Relaxed surfaces of NiSiGa (R-3m)

Miller indices refer to the conventional cell with roughly a = 3.9 Å, c = 19.0 Å. A slab's termination, or an adsorbate's site, needn't be the most stable one. Unless it was free, the lattice is the bulk crystal's, which may come from another functional.

A (0001) slab (4 Ga, 4 Ni and 4 Si atoms), relaxed in RPBE:
12
Lattice="3.938 0 0 -1.969 3.4104 0 0 0 25.4635" pbc="T T F"
Ga 0 0 7.052
Ni 1.969 1.137 7.985
Si 0 2.274 8.649
Si 1.969 1.137 10.278
Ni 0 2.274 10.985
Ga 0 0 11.916
Ga 0 2.274 13.547
Ni 0 0 14.479
Si 1.969 1.137 15.186
Si 0 0 16.815
Ni 1.969 1.137 17.479
Ga 0 2.274 18.412

A (0001) slab with H added as an adsorbate (12 Ga, 1 H, 12 Ni and 12 Si atoms), relaxed in RPBE with the first 24 atoms held:
37
Lattice="0 6.8208 0 -5.907 3.4104 0 0 0 25.4635" pbc="T T F"
Ga 0 0 5.802
Ga -1.969 3.41 5.802
Ga -3.938 6.821 5.802
Ni -1.969 1.137 6.735
Ni -3.938 4.547 6.735
Ni 0 4.547 6.735
Si -3.938 2.274 7.399
Si 0 2.274 7.399
Si -1.969 5.684 7.399
Si -1.969 1.137 9.028
Si -3.938 4.547 9.028
Si 0 4.547 9.028
Ni -3.938 2.274 9.735
Ni 0 2.274 9.735
Ni -1.969 5.684 9.735
Ga 0 0 10.666
Ga -1.969 3.41 10.666
Ga -3.938 6.821 10.666
Ga -3.938 2.274 12.297
Ga 0 2.274 12.297
Ga -1.969 5.684 12.297
Ni 0 0 13.229
Ni -1.969 3.41 13.229
Ni -3.938 6.821 13.229
Si -5.906 7.962 13.924
Si -1.972 7.954 13.924
Si -3.937 4.546 13.979
Si -5.881 3.399 15.533
Si -3.915 6.804 15.533
Si -1.98 3.417 15.553
Ni -1.933 1.126 16.227
Ni -5.88 7.931 16.227
Ni -3.931 4.543 16.341
Ga -1.901 5.697 17.077
Ga -3.915 9.029 17.077
Ga -0.049 2.302 17.157
H -4.43 4.831 17.835

A (0001) slab with H added as an adsorbate (12 Ga, 1 H, 12 Ni and 12 Si atoms), relaxed in RPBE with the first 24 atoms held:
37
Lattice="0 6.8208 0 -5.907 3.4104 0 0 0 25.4635" pbc="T T F"
Ga 0 0 5.802
Ga -1.969 3.41 5.802
Ga -3.938 6.821 5.802
Ni -1.969 1.137 6.735
Ni -3.938 4.547 6.735
Ni 0 4.547 6.735
Si -3.938 2.274 7.399
Si 0 2.274 7.399
Si -1.969 5.684 7.399
Si -1.969 1.137 9.028
Si -3.938 4.547 9.028
Si 0 4.547 9.028
Ni -3.938 2.274 9.735
Ni 0 2.274 9.735
Ni -1.969 5.684 9.735
Ga 0 0 10.666
Ga -1.969 3.41 10.666
Ga -3.938 6.821 10.666
Ga -3.938 2.274 12.297
Ga 0 2.274 12.297
Ga -1.969 5.684 12.297
Ni 0 0 13.229
Ni -1.969 3.41 13.229
Ni -3.938 6.821 13.229
Si -3.934 4.545 13.839
Si 0 4.551 13.839
Si -1.973 7.955 13.839
Si 0 0.036 15.593
Si -1.937 3.391 15.593
Si -3.97 6.802 15.593
Ni -3.924 4.538 16.133
Ni 0 4.563 16.133
Ni -1.983 7.949 16.133
Ga -1.969 5.683 17.015
Ga -3.938 9.094 17.015
Ga 0 2.273 17.147
H 0 2.273 18.721
